Relaxed surfaces of La2WO6 (P212121)

Miller indices refer to the conventional cell with roughly a = 5.5 Å, b = 9.4 Å, c = 10.4 Å. A slab's termination, or an adsorbate's site, needn't be the most stable one. Unless it was free, the lattice is the bulk crystal's, which may come from another functional.

A (120) slab (24 La, 72 O and 12 W atoms), relaxed in r2SCAN:
108
Lattice="10.3621 0 0 0 14.4165 0 0 0 26.4605" pbc="T T F"
O 0.625 9.212 7.71
O 2.416 0.553 7.917
O 9.945 12.784 8.403
O 2.744 6.782 8.52
O 3.795 2.888 8.59
O 0.223 6.628 8.752
W 1.427 8.115 8.836
O 4.717 13.984 8.812
O 7.79 3.331 8.901
O 5.742 10.154 8.972
W 3.655 1.129 9.086
O 0.091 2.66 9.124
La 3.814 11.533 9.096
La 1.452 4.628 9.248
O 2.922 9.284 9.18
La 0.387 0.184 9.263
La 4.887 7.674 9.391
O 6.742 6.287 9.462
La 9.91 10.966 9.514
La 5.742 3.95 9.93
O 8.522 1.05 10.212
W 8.925 2.92 10.245
O 8.058 9.29 10.167
O 7.752 11.882 10.221
O 1.854 12.086 10.244
O 5.124 1.533 10.423
La 8.713 6.845 10.381
O 0.654 8.536 10.439
La 6.582 14.041 10.39
O 2.513 1.022 10.482
O 9.777 4.688 10.566
W 6.666 10.389 10.622
O 4.392 5.735 10.7
O 5.207 11.9 10.832
O 5.439 8.999 11.229
O 2.177 4.603 11.415
O 7.509 3.526 11.458
O 0.221 13.603 11.457
O 9.987 2.43 11.886
O 0.09 10.873 11.993
W 1.465 12.295 12.113
O 4.606 3.646 12.285
W 3.659 5.396 12.438
O 3.295 7.241 12.464
O 6.918 10.635 12.522
La 3.761 1.373 12.597
O 7.713 7.412 12.562
O 2.629 10.87 12.563
O 2.823 13.458 12.643
O 5.776 14.251 12.609
O 10.285 6.737 12.808
La 1.432 8.765 12.763
La 0.367 4.327 12.997
La 4.739 11.883 13.205
La 9.92 0.588 13.255
La 5.548 8.143 13.463
La 6.613 3.705 13.698
O 5.104 5.733 13.653
O 8.004 13.429 13.817
O 7.811 1.601 13.898
O 1.737 1.835 13.939
O 2.532 5.059 13.898
La 8.942 11.097 13.864
O 0.595 12.635 13.851
O 8.476 5.229 13.997
W 8.84 7.074 14.023
O 9.787 8.824 14.175
W 6.646 0.175 14.348
O 5.271 1.598 14.468
O 4.806 10.04 14.575
O 7.358 7.867 15.046
O 2.328 8.944 15.003
O 5.402 13.284 15.003
O 0.258 3.472 15.232
O 0.026 0.57 15.629
W 1.485 2.081 15.839
O 9.573 6.736 15.761
O 4.596 7.782 15.895
O 5.835 3.935 16.021
O 10.305 10.938 16.038
O 7.694 11.449 15.978
La 3.532 5.625 16.079
La 1.401 12.846 16.07
O 7.035 0.385 16.216
O 2.571 0.588 16.239
W 3.744 9.55 16.215
O 3.341 11.42 16.248
O 2.877 3.181 16.294
La 0.561 8.52 16.53
La 4.729 1.504 16.947
O 1.561 6.183 16.999
La 10.068 4.796 17.069
La 6.633 7.842 17.213
La 5.568 12.287 17.198
O 8.103 3.187 17.28
O 5.272 9.811 17.336
La 8.996 0.937 17.364
W 8.837 11.341 17.374
O 0.561 2.316 17.488
W 6.608 4.355 17.625
O 2.609 9.139 17.559
O 9.898 12.903 17.648
O 5.404 5.843 17.709
O 7.925 5.688 17.94
O 8.976 9.583 17.871
O 4.764 14.103 18.057
O 7.597 11.917 18.543
O 5.806 3.259 18.75

A (102) slab (24 La, 72 O and 12 W atoms), relaxed in r2SCAN:
108
Lattice="9.4111 0 0 0 15.0545 0 0 0 27.0746" pbc="T T F"
O 5.26 12.675 7.493
O 1.444 2.233 7.688
O 3.073 14.638 8.266
La 3.68 1.896 8.413
O 3.481 8.088 8.626
O 5.486 0.269 8.661
O 8.846 0.825 8.823
W 4.613 13.641 8.763
La 2.112 6.273 9.042
O 0.625 8.234 8.977
O 3.332 4.117 9.141
O 0.288 4.155 9.146
W 0.462 2.309 9.22
O 5.729 5.359 9.193
La 2.301 10.034 9.231
O 0.128 11.952 9.157
La 1.044 13.861 9.483
O 3.324 12.473 9.598
La 5.525 7.721 9.861
O 5.236 2.622 10.097
O 7.718 9.407 10.138
O 1.873 1.672 10.216
O 7.854 6.898 10.257
O 5.681 13.401 10.33
W 4.761 4.425 10.401
La 7.663 11.741 10.527
La 6.971 0.774 10.584
W 9.089 8.244 10.615
O 8.605 2.464 10.748
O 3.845 6.195 10.758
O 4.165 9.66 10.806
O 0.94 6.628 11.022
O 1.021 9.688 11.025
La 8.502 4.825 11.192
O 8.523 14.005 11.261
O 6.183 4.654 11.662
O 1.546 13.15 11.672
O 3.704 3.939 12.061
La 3.886 12.815 12.065
O 5.796 8.125 12.209
O 5.816 11.129 12.268
O 8.905 8.324 12.507
W 4.647 9.55 12.603
La 2.204 2.159 12.702
O 0.868 4.25 12.725
O 8.676 11.779 12.668
O 3.527 0.045 12.822
O 6 1.08 12.864
La 2.587 6.078 12.853
W 0.168 13.588 12.94
O 0.593 0.316 13.128
O 3.328 10.884 13.169
O 3.325 8.383 13.304
La 0.999 10.195 13.33
La 5.704 3.674 13.744
O 8.031 5.487 13.771
O 8.033 2.986 13.906
O 5.299 13.553 13.947
W 4.873 0.282 14.134
La 7.292 7.792 14.222
O 1.294 12.789 14.21
O 5.573 9.62 14.349
O 8.233 13.824 14.252
O 3.97 2.091 14.407
La 6.909 11.711 14.372
W 9.352 4.32 14.471
O 4.199 5.546 14.568
O 1.11 2.741 14.807
O 1.09 5.745 14.865
La 8.591 1.055 15.009
O 8.41 9.93 15.013
O 6.252 0.72 15.402
O 1.477 9.216 15.412
O 3.817 14.919 15.814
La 3.797 9.044 15.883
O 5.727 4.181 16.049
O 5.645 7.241 16.053
O 8.871 4.209 16.269
O 8.55 7.675 16.317
O 3.899 11.406 16.326
La 2.957 2.129 16.548
W 4.383 5.625 16.46
La 2.266 13.096 16.49
O 0.975 0.468 16.745
W 0.056 9.445 16.674
O 3.149 6.972 16.817
O 3.013 4.463 16.937
O 6.579 12.198 16.859
O 0.531 11.248 16.978
La 0.82 6.148 17.214
O 8.029 1.396 17.476
La 5.75 0.008 17.591
La 7.006 3.835 17.844
O 4.834 1.917 17.917
O 1.023 8.511 17.882
O 4.994 9.715 17.929
O 8.037 9.752 17.934
W 5.168 11.561 17.855
La 6.817 7.597 18.033
O 5.33 5.636 18.098
W 9.319 0.229 18.311
O 4.141 13.045 18.252
O 8.186 5.782 18.449
O 0.78 13.601 18.413
La 8.385 11.974 18.661
O 7.778 14.287 18.809
O 6.149 11.637 19.387
O 0.554 1.195 19.581

A (112) slab (24 La, 72 O and 12 W atoms), relaxed in r2SCAN with the first 39 atoms held:
108
Lattice="10.8805 0 0 -5.3998 14.0215 0 0 0 26.0339" pbc="T T F"
O 8.442 3.902 11.175
O -1.157 6.554 11.233
O 1.86 0.465 11.31
O 0.022 9.825 11.801
O -0.071 2.291 11.853
La 2.249 2.954 11.923
O 5.36 12.489 11.932
W 0.102 0.3 11.966
O 7.279 6.209 11.985
O -2.771 9.459 11.996
O 1.41 5.286 12.143
O 4.101 8.743 12.466
W -1.448 10.865 12.524
O 6.8 1.888 12.61
O 5.122 4.008 12.83
O -0.509 12.417 12.866
O 4.007 1.728 12.992
La 5.936 10.3 12.969
La 1.723 13.508 13.032
O 9.353 0.492 13.052
La 5.047 6.476 13.056
La 1.781 8.874 13.12
La -1.962 7.573 13.267
O -2.953 11.7 13.278
La 8.974 2.935 13.358
O 0.976 0.424 13.694
O 2.09 11.186 13.735
O 0.313 7.222 13.928
W 5.478 2.544 13.962
W 1.187 5.489 13.964
O 2.817 6.589 14.055
O 6.468 8.216 14.134
O -1.093 9.874 14.086
La -2.148 13.819 14.105
O 1.939 3.779 14.17
O -0.571 4.852 14.189
O 5.701 0.721 14.665
O 6.983 3.372 14.723
O 4.6 11.304 14.801
O 2.097 2.772 7.265
O 4.59 3.896 8.024
O 2.984 13.116 8.222
W 2.845 3.673 8.539
O 2.677 5.545 8.519
La 5.185 6.171 8.543
O 0.309 12.674 8.531
O 4.387 8.392 8.632
O -0.844 9.11 8.904
O -3.781 11.948 9.04
O -1.368 5.115 9.144
O 7.599 1.511 9.221
W 1.64 13.725 9.277
O 7.515 7.173 9.377
O 6.665 4.801 9.622
La -2.938 9.653 9.562
La 0.704 10.387 9.648
La 4.793 12.067 9.553
La -1.054 2.783 9.668
O 1.211 3.784 9.733
La -2.052 13.457 9.674
O 3.511 2.577 9.945
La 0.742 6.199 9.927
O 3.141 10.357 9.968
O 10.295 0.38 10.206
O 5.47 0.457 10.286
W 8.171 5.762 10.382
W 3.98 8.701 10.385
La 5.949 2.75 10.542
O 2.122 8.151 10.628
O 5.579 9.779 10.592
O -1.561 11.428 10.639
O 4.536 6.855 10.663
O 2.232 12.849 10.732
O 2.638 13.209 15.313
O -2.551 6.825 15.374
La 4.951 13.768 15.4
O 9.499 2.025 15.508
O 4.501 2.919 15.495
O 5.425 6.24 15.461
O 2.533 9.319 15.539
W 2.758 11.149 15.555
O 1.366 5.6 15.973
W 6.719 7.676 16.074
O -3.962 12.599 16.075
O -1.366 12.7 16.161
La 3.309 6.979 16.421
La -0.747 9.86 16.432
O -3.206 9.272 16.493
O 1.128 11.433 16.492
La 2.251 3.42 16.574
O 5.176 8.581 16.728
O 2.114 0.948 16.839
La -0.921 5.871 16.772
La 0.874 13.888 16.802
La 6.099 4.325 16.863
O 3.738 11.514 17.128
O 7.308 1.952 17.25
W 9.177 2.481 17.24
O -0.222 7.983 17.233
La 5.946 10.821 17.181
O -0.08 3.487 17.348
O 3.788 4.915 17.399
W -2.56 13.388 17.414
O 6.946 6.629 17.521
O 8.4 4.197 17.637
O 9.726 1.041 18.085
O 4.254 0.043 18.307
O -3.303 12.212 18.551

A (010) slab (16 La, 48 O and 8 W atoms), relaxed in r2SCAN:
72
Lattice="5.4604 0 0 0 10.3621 0 0 0 33.9058" pbc="T T F"
O 5.016 5.53 8.36
O 1.883 2.684 8.536
O 1.765 6.669 8.494
La 2.592 8.818 8.813
O 3.775 0.579 8.94
La 2.964 4.666 8.97
O 1.213 0.168 9.142
O 4.716 8.076 9.399
W 0.253 6.521 9.727
W 2.455 1.532 9.814
O 3.627 2.882 10.466
O 1.358 5.24 10.701
O 1.346 7.872 10.771
O 4.317 5.823 10.874
La 5.3 10.02 10.942
O 2.991 0.016 11.238
O 1.146 1.831 11.231
La 5.34 3.704 12.004
La 2.587 6.587 12.523
O 3.833 8.505 13.335
O 0.303 10.182 13.261
O 3.748 2.508 13.381
La 2.574 0.417 13.536
O 1.562 4.563 13.561
O 4.102 5.066 13.753
O 0.91 7.483 14.076
W 2.951 3.679 14.637
W 5.215 8.861 14.588
O 1.761 2.314 15.027
O 4.054 10.24 15.438
La 0.15 5.605 15.581
O 1.168 9.698 15.643
O 4.34 3.372 15.894
O 4.488 7.716 15.894
O 2.372 4.958 15.987
La 0.124 1.384 16.644
La 2.855 8.978 17.261
O 5.103 5.404 17.918
O 1.757 2.646 18.012
O 1.61 6.99 18.011
O 3.898 0.664 18.263
La 2.88 4.757 18.325
O 1.324 0.122 18.468
O 4.491 8.048 18.879
W 2.485 1.501 19.318
W 0.221 6.683 19.268
O 3.64 2.879 19.829
O 1.372 5.297 20.152
O 4.293 5.799 20.345
La 5.304 9.945 20.37
O 1.018 7.854 20.525
O 3.033 0.18 20.645
O 1.103 1.857 20.571
La 5.317 3.775 21.383
La 2.61 6.658 21.901
O 3.876 8.531 22.675
O 0.261 10.346 22.668
La 2.569 0.342 22.964
O 1.587 4.539 23.032
O 4.076 2.491 23.134
O 4.088 5.123 23.205
O 0.897 7.48 23.439
W 5.186 8.83 24.092
W 2.983 3.841 24.178
O 1.986 2.286 24.506
O 3.943 10.195 24.763
La 0.233 5.696 24.936
O 1.044 9.783 24.966
La 5.322 1.544 25.093
O 4.495 3.693 25.412
O 4.613 7.678 25.37
O 2.286 4.832 25.546

A (001) slab (8 La, 24 O and 4 W atoms), relaxed in r2SCAN with the first 12 atoms held:
36
Lattice="5.4604 0 0 0 9.4111 0 0 0 26.0742" pbc="T T F"
O 1.181 1.034 11.074
La 2.873 2.631 11.83
W 5.241 9.374 11.948
O 3.844 8.152 12.268
O 4.522 4.254 12.749
O 0.97 5.973 13.001
O 4.49 1.267 13.073
O 0.938 8.96 13.325
O 1.617 3.447 13.806
W 0.219 4.668 14.126
La 2.587 7.337 14.244
O 4.28 5.739 15
O 2.573 4.1 7.461
O 1.506 0.559 8.305
W 2.573 4.886 9.001
O 1.213 6.111 8.964
La 0.177 2.03 9.072
O 3.7 6.359 9.234
La 2.423 8.544 9.664
O 3.933 3.857 9.973
O 1.409 3.87 10.197
O 4.104 0.826 10.469
O 0.463 8.02 10.767
La 5.295 5.749 10.871
La 0.165 1.043 15.204
O 4.998 3.315 15.307
O 1.357 5.532 15.606
O 4.052 8.576 15.877
O 1.528 8.563 16.101
La 3.037 3.838 16.41
O 1.76 1.653 16.84
La 5.283 6.735 17.002
W 2.887 0.18 17.074
O 4.247 1.405 17.11
O 3.955 5.264 17.77
O 2.887 8.806 18.613

A (102) slab (40 La, 120 O and 20 W atoms), relaxed in r2SCAN with the first 72 atoms held:
180
Lattice="9.4111 0 0 0 15.0545 0 0 0 34.5915" pbc="T T F"
O 8.152 5.598 13.746
La 5.687 3.57 13.754
O 8.018 3.069 13.973
O 5.157 13.583 13.974
O 1.259 12.76 14.092
W 4.743 0.316 14.176
O 8.144 13.783 14.231
La 7.337 7.869 14.314
O 3.878 2.108 14.4
O 5.533 9.636 14.4
La 6.78 11.755 14.443
W 9.374 4.364 14.476
O 4.254 5.437 14.562
O 1.034 2.747 14.806
O 1.267 5.683 14.775
La 8.43 0.996 15.007
O 8.377 10.007 15.059
O 1.393 9.159 15.337
O 6.098 0.75 15.496
La 3.725 8.913 15.826
O 3.672 14.956 15.774
O 5.739 7.162 16.027
O 5.973 4.226 16.058
O 8.96 4.472 16.271
O 0.827 0.273 16.433
W 4.668 5.545 16.357
O 8.584 7.801 16.433
La 2.075 13.209 16.39
La 2.631 2.039 16.519
O 3.438 11.18 16.602
W 0.037 9.592 16.657
O 5.964 12.203 16.741
O 3.313 6.84 16.86
O 0.452 11.38 16.859
O 3.447 4.311 17.087
La 0.981 6.339 17.079
O 8.152 1.637 17.504
La 5.687 14.663 17.512
O 5.157 9.622 17.733
O 8.018 14.162 17.732
O 1.259 8.799 17.851
W 4.743 11.41 17.935
O 8.144 9.822 17.99
La 7.337 3.908 18.073
W 9.374 0.403 18.234
O 5.533 5.674 18.158
La 6.78 7.793 18.201
O 3.878 13.201 18.159
O 4.254 1.476 18.32
O 1.267 1.722 18.533
O 1.034 13.84 18.564
O 8.377 6.046 18.818
La 8.43 12.089 18.765
O 1.393 5.198 19.095
O 6.098 11.843 19.255
O 3.672 10.995 19.532
La 3.725 4.952 19.585
O 5.973 0.265 19.816
O 5.739 3.201 19.786
O 8.96 0.511 20.03
W 4.668 1.584 20.116
La 2.075 9.247 20.149
O 8.584 3.84 20.191
O 0.827 11.366 20.192
La 2.631 13.133 20.277
W 0.037 5.631 20.415
O 3.438 7.219 20.36
O 5.964 8.242 20.499
O 3.313 2.879 20.618
O 0.452 7.419 20.617
O 3.447 0.35 20.846
La 0.981 2.378 20.838
O 5.255 12.622 7.564
O 1.4 2.221 7.685
O 3.026 14.599 8.242
La 3.63 1.866 8.411
O 3.498 8.062 8.617
O 5.433 0.24 8.674
O 8.768 0.848 8.808
W 4.556 13.614 8.788
La 2.105 6.261 9.029
O 0.634 8.232 8.97
O 3.349 4.113 9.11
O 0.256 4.152 9.146
O 9.401 11.979 9.133
W 0.411 2.307 9.216
O 5.787 5.315 9.234
La 2.333 9.994 9.213
La 0.954 13.855 9.421
O 3.261 12.437 9.6
La 5.547 7.692 9.881
O 5.212 2.584 10.089
O 7.723 9.408 10.131
O 1.83 1.656 10.197
O 7.868 6.904 10.263
W 4.761 4.388 10.398
O 5.573 13.416 10.389
La 7.563 11.749 10.513
La 6.912 0.779 10.605
W 9.096 8.262 10.617
O 3.865 6.176 10.729
O 8.586 2.454 10.77
O 4.167 9.619 10.814
O 0.954 6.637 11.018
O 1.048 9.687 11.012
La 8.477 4.831 11.208
O 8.424 14.001 11.23
O 1.465 13.224 11.605
O 6.163 4.586 11.702
O 3.667 3.91 12.022
La 3.771 12.828 12.088
O 5.841 8.153 12.243
O 5.759 11.141 12.303
O 8.897 8.362 12.502
W 4.654 9.544 12.611
O 8.607 11.778 12.629
La 2.106 2.151 12.667
O 0.856 4.231 12.682
O 3.467 0.087 12.794
La 2.589 6.045 12.786
O 5.979 1.093 12.949
W 0.066 13.582 12.89
O 0.465 0.317 13.112
O 3.296 10.854 13.178
O 3.367 8.334 13.326
La 0.962 10.236 13.304
La 5.667 10.766 21.288
O 8.073 12.668 21.266
O 8.002 10.148 21.414
O 5.17 5.631 21.48
O 1.274 4.855 21.643
W 4.772 7.42 21.701
O 8.173 5.861 21.798
La 7.295 14.957 21.806
O 5.562 1.716 21.909
La 6.812 3.796 21.924
O 3.901 9.224 21.962
W 9.36 11.458 21.981
O 4.191 12.64 22.09
O 1.054 9.861 22.288
O 1.136 12.849 22.348
La 8.476 8.174 22.503
O 8.373 2.037 22.57
O 1.457 1.362 22.89
O 6.171 7.778 22.986
La 3.772 1.116 23.384
O 3.718 7.001 23.362
O 5.754 11.315 23.58
O 5.659 14.365 23.573
O 3.88 3.493 23.822
O 8.873 11.383 23.777
O 8.571 14.826 23.863
La 2.206 5.169 23.987
W 4.39 12.74 23.975
La 2.857 9.253 24.079
W 0.055 1.56 24.193
O 0.868 7.586 24.203
O 3.162 14.098 24.328
O 6.535 4.291 24.395
O 0.506 3.363 24.503
O 3.017 11.594 24.46
La 0.841 13.311 24.71
O 7.966 8.565 24.992
La 5.66 7.147 25.17
O 1.081 0.633 25.358
O 4.962 1.796 25.445
W 5.116 3.64 25.376
La 7.038 11.008 25.378
O 8.055 1.834 25.482
O 4.695 9.023 25.458
O 5.339 12.77 25.622
La 6.81 14.741 25.562
O 4.063 5.1 25.783
W 9.261 7.388 25.803
O 0.727 5.707 25.918
O 8.204 12.94 25.974
La 8.336 4.082 26.18
O 7.732 6.403 26.35
O 6.106 3.726 26.907
O 0.549 8.38 27.028

A (120) slab (40 La, 120 O and 20 W atoms), relaxed in r2SCAN with the first 72 atoms held:
180
Lattice="10.3621 0 0 0 14.4165 0 0 0 33.5896" pbc="T T F"
La 9.931 0.595 13.287
La 5.612 8.016 13.47
O 7.808 1.623 13.794
La 6.565 3.739 13.817
O 1.821 1.726 13.895
O 2.554 5.108 13.932
O 5.075 5.695 13.857
O 0.628 12.629 13.893
O 8.06 13.472 13.851
O 8.541 5.223 14.02
W 8.861 7.079 14.006
La 8.978 11.163 14.004
O 9.734 8.839 14.109
W 6.683 0.203 14.293
O 5.287 1.635 14.386
O 4.935 9.963 14.604
O 2.303 8.922 14.949
O 5.427 13.285 14.932
O 0.246 3.322 15.093
O 7.484 7.685 15.076
O 10.116 6.644 15.421
O 0.106 0.555 15.639
W 1.502 1.987 15.732
O 4.553 7.768 15.916
La 3.797 5.443 16.021
W 3.679 9.528 16.019
O 3.36 11.384 16.005
O 7.002 0.464 16.13
O 5.809 3.978 16.132
O 7.736 11.498 16.093
O 2.627 0.567 16.231
O 2.878 3.135 16.174
O 10.256 10.912 16.168
La 1.384 12.868 16.208
La 0.431 8.591 16.555
La 4.75 1.595 16.738
La 9.931 4.731 16.851
La 5.612 12.152 17.035
O 8.06 3.192 17.416
O 7.808 5.76 17.359
La 6.565 7.875 17.382
O 5.075 9.831 17.421
O 0.628 2.349 17.458
O 1.821 5.863 17.459
O 2.554 9.245 17.497
La 8.978 0.883 17.568
O 8.541 9.359 17.584
W 8.861 11.215 17.571
O 9.734 12.975 17.674
W 6.683 4.339 17.857
O 5.287 5.771 17.95
O 4.935 14.099 18.169
O 5.427 3.004 18.497
O 2.303 13.058 18.514
O 7.484 11.822 18.64
O 0.246 7.459 18.658
O 10.116 10.78 18.986
O 0.106 4.692 19.204
W 1.502 6.124 19.297
O 4.553 11.904 19.481
O 3.36 1.104 19.57
La 3.797 9.58 19.586
W 3.679 13.664 19.583
O 10.256 0.632 19.733
O 7.736 1.218 19.657
O 7.002 4.6 19.695
O 2.878 7.271 19.739
O 5.809 8.114 19.697
La 1.384 2.588 19.772
O 2.627 4.703 19.795
La 0.431 12.727 20.12
La 4.75 5.732 20.303
O 0.86 9.091 7.536
O 2.426 0.647 7.877
O 10.024 12.779 8.412
O 3.818 2.954 8.601
O 2.871 6.741 8.572
O 0.324 6.596 8.728
W 1.546 8.081 8.788
O 4.725 14.028 8.77
O 7.793 3.28 8.942
W 3.681 1.175 9.044
O 5.772 10.157 9.012
O 0.092 2.64 9.128
La 3.831 11.517 9.119
La 1.444 4.581 9.177
O 2.998 9.261 9.225
La 0.421 0.196 9.279
O 6.829 6.295 9.403
La 5.013 7.716 9.412
La 9.95 10.976 9.553
La 5.803 4.011 9.956
O 8.087 9.307 10.199
O 7.783 11.909 10.189
O 8.568 1.036 10.284
W 8.937 2.913 10.299
O 0.653 8.596 10.325
O 1.875 12.023 10.281
La 6.604 14.06 10.348
O 2.545 1.032 10.444
O 5.152 1.567 10.4
La 8.811 6.871 10.367
O 9.816 4.679 10.539
W 6.716 10.424 10.664
O 5.234 11.932 10.833
O 4.652 5.882 10.904
O 5.488 9.048 11.304
O 2.261 4.736 11.367
O 7.548 3.552 11.495
O 0.284 13.618 11.486
O 10.053 2.461 11.906
O 0.083 10.881 12.022
W 1.476 12.278 12.161
O 4.606 3.679 12.323
La 3.814 1.333 12.518
W 3.67 5.408 12.463
O 7.714 7.348 12.526
O 6.992 10.729 12.533
O 10.249 6.775 12.596
O 3.328 7.264 12.562
O 2.629 10.839 12.619
O 2.876 13.428 12.617
O 5.811 14.24 12.56
La 1.374 8.728 12.666
La 0.378 4.418 12.96
La 4.746 11.863 13.18
La 9.927 8.88 20.409
La 5.559 1.909 20.63
La 6.555 12.015 20.924
O 0.63 6.503 21.029
O 8.057 7.315 20.973
O 7.81 9.904 20.97
O 8.509 13.479 21.028
O 5.068 13.968 20.994
W 8.851 0.919 21.126
La 8.995 4.994 21.072
O 1.811 10.014 21.056
O 2.533 13.395 21.064
O 9.787 2.648 21.267
W 6.657 8.465 21.428
O 5.264 9.862 21.567
O 4.872 3.866 21.684
O 2.367 2.775 22.095
O 5.465 7.125 22.104
O 7.442 1.591 22.223
O 0.307 11.695 22.286
O 9.833 0.445 22.686
O 0.053 8.812 22.757
W 1.535 10.319 22.926
O 4.635 1.647 23.051
O 7.726 5.294 23.145
O 10.333 4.759 23.189
La 1.423 6.683 23.242
La 3.63 13.872 23.223
W 3.756 3.413 23.29
O 3.387 5.291 23.306
O 7.056 8.72 23.308
O 5.834 12.147 23.265
O 2.602 8.834 23.401
O 2.906 11.436 23.39
La 0.622 2.316 23.633
La 4.769 9.767 24.036
O 1.648 0.031 24.187
La 10.194 13.027 24.177
La 5.602 6.131 24.31
La 6.625 1.745 24.413
O 8.179 11.482 24.365
O 5.273 3.686 24.462
W 8.862 5.151 24.546
La 9.012 9.226 24.471
O 2.612 3.047 24.648
O 0.591 10.586 24.577
O 9.906 6.715 24.819
W 6.727 12.662 24.801
O 5.505 14.147 24.862
O 8.999 3.373 24.989
O 8.052 14.002 25.017
O 4.843 7.964 25.178
O 7.607 5.679 25.713
O 6.041 11.652 26.053
